Computed properties of KNa2Au3SbAs (R3m)

This crystal was built from KNa2Au3As2 (R-3m; itself a constructed crystal) by replacing 50% of the As by Sb in an ordered pattern.

The geometry is from HSE06 (our DFT code, 420 eV cutoff) under symmetry constraints. Values from r2SCAN (our DFT code), the machine-learned potential PET-OMAD-S and LAK (VASP) follow a separate relaxation.

Computing times, on virtual CPUs of a shared AMD EPYC server
Method | k-points | One run
HSE06 (our DFT code) | 5×5×5 | 66 s on 4 CPUs
r2SCAN (our DFT code) | 5×5×5 | 47 s on 1 CPU
LAK (VASP) | 5×5×5 | not given
N12-SX (VASP) | 3×3×3 | not given
PET-OMAD-S | n/a | under 1 s on 1 CPU
One run is the wall time to compute the 8-atom cell from scratch, at fixed geometry with those k-points, plus any analysis of its bands, orbitals and charges, which differs between methods. Semilocal runs correct the energies, forces and stresses of N12-SX (VASP) for a coarse k-mesh, and a single run's time leaves them out.

Spin-orbit coupling is left out of the properties listed below, though the crystal holds Sb.

The crystal is trigonal (R3m). Its primitive cell in extended XYZ format, in Å:
8
Lattice="-5.9249 0 0 2.9625 -5.1311 0 2.9625 1.7104 6.8113" pbc="T T T"
Na -2.962 -1.71 1.791
Na 2.962 -1.71 5.173
K 0 0 0.058
Sb 0 0 5.393
As 0 -3.421 1.467
Au 0 -1.714 3.319
Au -1.478 -4.274 3.319
Au 1.478 -4.274 3.319

Property | HSE06 | r2SCAN | PET-OMAD-S | LAK
Band gap (eV) | 0.61 | 0.32 | n/a | 0.92
Formation energy (eV/atom) | −0.467 | −0.501 | −0.391 | −0.520
Volume per atom (Å³) | 25.88 | 25.32 | 24.58 | 27.32
Bulk modulus (GPa) | n/a | n/a | 31 | n/a
Harmonic-mean electron mass (m_e) | n/a | 0.158 | n/a | n/a
Harmonic-mean hole mass (m_e) | n/a | 0.16 | n/a | n/a

Local-orbital LDA in the program SIESTA disagrees on the band gap, giving 0.00 eV. PBEsol+D3 in the program GPAW disagrees on the band gap, giving 0.00 eV.

At 0 K, HSE06 finds no imaginary vibration at the zone centre. Its HSE06 energy of mixing from KNa2Au3As2 and KNa2Au3Sb2 in the R-3m structure is +4 meV/atom.